Relaxed surfaces of Sc3TiN3 (Cm)

Miller indices refer to the conventional cell with roughly a = 10.5 Å, b = 3.1 Å, c = 5.3 Å, beta = 102.5°. A slab's termination, or an adsorbate's site, needn't be the most stable one. Unless it was free, the lattice is the bulk crystal's, which may come from another functional.

A (31-1) slab (15 N, 15 Sc and 5 Ti atoms), relaxed in PBEsol with the first 7 atoms held:
35
Lattice="6.217 0 0 2.8783 6.196 0 0 0 24.078" pbc="T T F"
Sc 2.925 3.148 11.921
Sc 3.12 0.007 12.007
N 1.468 1.5 12.017
Sc 6.123 3.077 12.033
N 4.483 4.665 11.986
N 7.662 4.685 12.022
Ti 3.008 6.107 12.157
Sc 6.061 0.099 7.395
N 4.613 1.606 7.542
N 7.523 4.616 7.521
Sc 3.061 0.005 7.636
N 1.405 1.595 7.579
Sc 2.938 3.119 7.611
Ti 6.21 3.023 7.768
Sc 4.519 1.606 9.711
Sc 1.477 1.527 9.82
N 3.023 3.146 9.763
N 6.087 3.114 9.778
Sc 7.607 4.675 9.789
N 5.944 6.163 9.757
Ti 4.611 4.554 9.894
Sc 1.534 1.54 14.219
Sc 4.535 4.621 14.248
Sc 7.54 4.708 14.178
N 2.916 6.188 14.235
N 3.186 0.034 14.267
N 6.096 3.036 14.272
Ti 4.722 1.458 14.35
Sc 3.063 0.041 16.421
Ti 3.222 2.942 16.412
Sc 6.161 3.042 16.406
Sc 2.967 6.177 16.399
N 4.649 1.544 16.467
N 1.624 1.59 16.479
N 4.46 4.539 16.498

A (001) slab (9 N, 9 Sc and 3 Ti atoms), relaxed in PBEsol with the first 7 atoms held:
21
Lattice="3.1489 0 0 1.5745 5.2179 0 0 0 29.1399" pbc="T T F"
Ti 1.574 2.741 12.691
N 3.149 3.972 13.229
Sc 3.149 0.264 13.904
N 1.574 1.711 14.5
Sc 3.149 3.116 15.212
N 1.574 4.557 15.928
Sc 1.574 0.687 16.449
Ti 1.574 1.591 7.621
N 3.149 2.767 7.98
Sc 1.574 4.282 8.625
N 1.574 0.556 9.241
Sc 3.149 1.976 10.052
N 1.574 3.421 10.675
Sc 3.149 4.756 11.206
Ti 1.574 3.88 17.928
N 3.149 5.105 18.471
Sc 3.149 1.432 19.107
N 1.574 2.845 19.808
Sc 3.149 4.288 20.446
N 3.149 0.549 21.111
Sc 1.574 1.772 21.657

A (101) slab (15 N, 15 Sc and 5 Ti atoms), relaxed in PBEsol with the first 7 atoms held:
35
Lattice="3.1489 0 0 0 12.6954 0 0 0 23.6419" pbc="T T F"
N 0 0.027 11.758
Sc 1.574 1.6 11.826
Sc 1.574 4.651 11.802
Ti 1.574 8.161 11.839
N 0 9.504 11.821
Sc 1.574 11.158 11.812
N 0 3.209 11.884
N 0 0.01 7.542
Sc 1.574 1.427 7.505
N 0 6.296 7.499
N 0 9.569 7.489
Sc 1.574 11.078 7.507
Sc 1.574 7.983 7.554
Ti 1.574 5.043 7.687
N 1.574 1.555 9.626
N 1.574 4.798 9.603
Ti 0 0.204 9.698
Sc 0 3.186 9.662
Sc 0 6.406 9.746
N 1.574 7.985 9.72
Sc 0 9.435 9.669
Sc 0 6.392 13.943
Sc 0 12.644 13.923
Ti 0 3.381 13.953
N 1.574 4.732 13.984
N 1.574 7.964 13.97
Sc 0 9.528 13.983
N 1.574 11.171 14.038
Ti 1.574 11.416 15.996
Sc 1.574 1.684 16.071
N 0 3.172 16.068
Sc 1.574 4.744 16.09
Sc 1.574 7.789 16.123
N 0 6.39 16.164
N 0 12.648 16.176

A (201) slab (12 N, 12 Sc and 4 Ti atoms), relaxed in PBEsol with the first 12 atoms held:
28
Lattice="3.1489 0 0 1.5745 8.2297 0 0 0 27.3076" pbc="T T F"
N 1.574 1.346 11.229
Sc 1.574 8.008 11.595
N 3.149 6.472 11.94
Sc 1.574 4.976 12.402
N 3.149 3.382 12.844
Ti 1.574 2.09 13.212
Sc 3.149 6.923 14.095
N 1.574 5.552 14.552
Sc 3.149 3.984 14.917
N 1.574 2.449 15.263
Sc 3.149 0.953 15.724
N 3.149 7.589 16.166
Sc 1.574 6.654 7.491
N 3.149 5.336 7.91
Sc 1.574 3.773 8.287
N 3.149 2.359 8.688
Sc 1.574 0.82 9.05
N 1.574 7.414 9.468
Ti 3.149 6.122 9.911
Sc 3.149 2.721 10.798
Ti 1.574 6.289 16.503
Sc 1.574 2.92 17.373
N 3.149 1.511 17.91
Sc 3.149 8.115 18.278
N 1.574 6.578 18.558
Sc 3.149 5.188 18.984
N 1.574 3.584 19.555
Ti 3.149 2.404 19.661
